Relaxed structures: P-6m2 WC(10-10) on Fm-3m Li3Sb(100)

5 cells of WC(10-10) on 2 of Li3Sb(100), with [2-423] along [001]; the film is strained by +3.0% and +0.5% in the plane and −1.1% along its normal. The learned potential PET-MAD placed the film on the substrate, for up to three pairs of terminations. DFT then relaxed up to 6 Å on each side of the interface, with the rest of the substrate held and the rest of the film rigid, and the same atoms of each slab alone.

The interface (25 C, 42 Li, 14 Sb and 25 W atoms), relaxed in r2SCAN+rVV10:
106
Lattice="4.6144 4.6144 0 -4.6144 4.6144 0 0 0 48" pbc="T T F"
Li 0.005 2.277 6.556
Li 0.005 6.891 6.556
Sb -2.305 2.324 7.937
Sb 2.309 2.324 7.937
Li 0.004 4.6 8.244
Li 0.004 9.214 8.244
Li 0.002 2.304 9.631
Li -2.304 4.622 9.592
Li 2.311 4.622 9.592
Li 0.002 6.919 9.631
Li -2.305 2.307 11.212
Sb -0.002 4.614 11.236
Sb 4.612 4.614 11.236
Li -2.305 6.921 11.212
Li 0 2.307 12.821
Li -2.307 4.614 12.821
Li 2.307 4.614 12.821
Li 0 6.921 12.821
Li 0 0 14.453
Sb -2.307 2.307 14.453
Sb 2.307 2.307 14.453
Li 0 4.614 14.453
Li 0 2.307 16.084
Li -2.307 4.614 16.084
Li 2.307 4.614 16.084
Li 0 6.921 16.084
Sb 0 0 17.715
Li -2.307 2.307 17.715
Li 2.307 2.307 17.715
Sb 0 4.614 17.715
Li 0 2.307 19.347
Li -2.307 4.614 19.347
Li 2.307 4.614 19.347
Li 0 6.921 19.347
Li 0 0 20.978
Sb -2.307 2.307 20.978
Sb 2.307 2.307 20.978
Li 0 4.614 20.978
Li 0 2.307 22.61
Li -2.307 4.614 22.61
Li 2.307 4.614 22.61
Li 0 6.921 22.61
Li 2.369 6.815 24.012
Sb 4.586 4.594 24.241
Li 2.284 2.363 24.285
Sb 0.063 4.544 24.252
Li -2.299 4.575 25.751
Li 0.009 6.842 25.838
Li 0.085 2.229 26.022
Li 2.377 4.479 26.106
Sb -2.176 6.664 27.266
Li 0.592 0.908 29.042
Li -1.257 4.734 29.03
Sb 2.517 6.367 28.961
Li -0.171 7.27 29.073
Li 1.557 3.553 29.162
C 1.13 2.187 30.835
C -1.649 3.092 30.806
C 2.067 4.962 30.814
C -0.708 5.865 30.816
C 0.215 8.645 30.796
W 3.012 3.087 31.531
W 0.207 4.029 31.528
W -2.59 4.967 31.532
W 1.12 6.802 31.548
W -0.695 1.252 31.551
C 0.671 0.793 33.214
C 1.601 3.566 33.201
C -1.177 4.479 33.2
C 2.52 6.329 33.21
C -0.248 7.252 33.211
W -0.248 2.64 34.031
W -3.018 3.559 34.033
W 3.442 4.482 34.034
W 0.672 5.402 34.031
W -2.095 6.329 34.031
C 1.136 2.176 35.703
C -1.633 3.099 35.703
C 2.059 4.944 35.703
C -0.71 5.867 35.703
C 0.213 8.636 35.703
W -0.711 1.253 36.53
W 2.98 3.098 36.53
W 0.212 4.021 36.53
W -2.557 4.944 36.53
W 1.134 6.79 36.53
C 0.669 0.792 38.188
C 1.592 3.561 38.188
C -1.176 4.483 38.188
C 2.515 6.329 38.188
C -0.254 7.252 38.188
W -0.25 2.638 39.035
W -3.019 3.561 39.035
W 3.441 4.484 39.035
W 0.673 5.407 39.035
W -2.096 6.33 39.035
C 1.133 2.177 40.737
C -1.635 3.1 40.737
C 2.056 4.945 40.737
C -0.713 5.868 40.737
C 0.21 8.637 40.737
W -0.711 1.252 41.429
W 2.98 3.098 41.429
W 0.212 4.021 41.429
W -2.557 4.944 41.429
W 1.134 6.79 41.429

The strained slab of P-6m2 WC(10-10) alone (25 C and 25 W atoms), relaxed in r2SCAN+rVV10:
50
Lattice="4.6144 4.6144 0 -4.6144 4.6144 0 0 0 24" pbc="T T F"
C 1.386 1.851 6.757
C -1.383 2.773 6.757
C 2.309 4.619 6.757
C -0.46 5.542 6.757
C 0.463 8.311 6.757
W -0.46 0.928 7.33
W 0.463 3.696 7.33
W -2.306 4.619 7.33
W 1.385 6.465 7.33
W -1.383 7.388 7.33
C 1.847 3.234 9.039
C -0.922 4.157 9.039
C -3.69 5.08 9.039
C 2.77 6.003 9.039
C 0.001 6.926 9.039
W 0.001 2.312 9.852
W -2.768 3.235 9.852
W 3.692 4.158 9.852
W 0.924 5.081 9.852
W -1.845 6.003 9.852
C 1.386 1.851 11.522
C -1.383 2.773 11.522
C 2.309 4.619 11.522
C -0.46 5.542 11.522
C 0.463 8.311 11.522
W -0.461 0.927 12.349
W 0.461 3.696 12.349
W -2.307 4.619 12.349
W 1.384 6.465 12.349
W -1.384 7.387 12.349
C 1.842 3.235 14.007
C -0.927 4.158 14.007
C -3.695 5.081 14.007
C 2.765 6.004 14.007
C -0.004 6.927 14.007
W 0 2.313 14.854
W -2.769 3.236 14.854
W 3.691 4.159 14.854
W 0.922 5.081 14.854
W -1.846 6.004 14.854
C 1.383 1.851 16.556
C -1.385 2.774 16.556
C 2.306 4.62 16.556
C -0.463 5.543 16.556
C 0.46 8.312 16.556
W -0.461 0.927 17.249
W 0.461 3.696 17.249
W -2.307 4.619 17.249
W 1.384 6.465 17.249
W -1.384 7.387 17.249
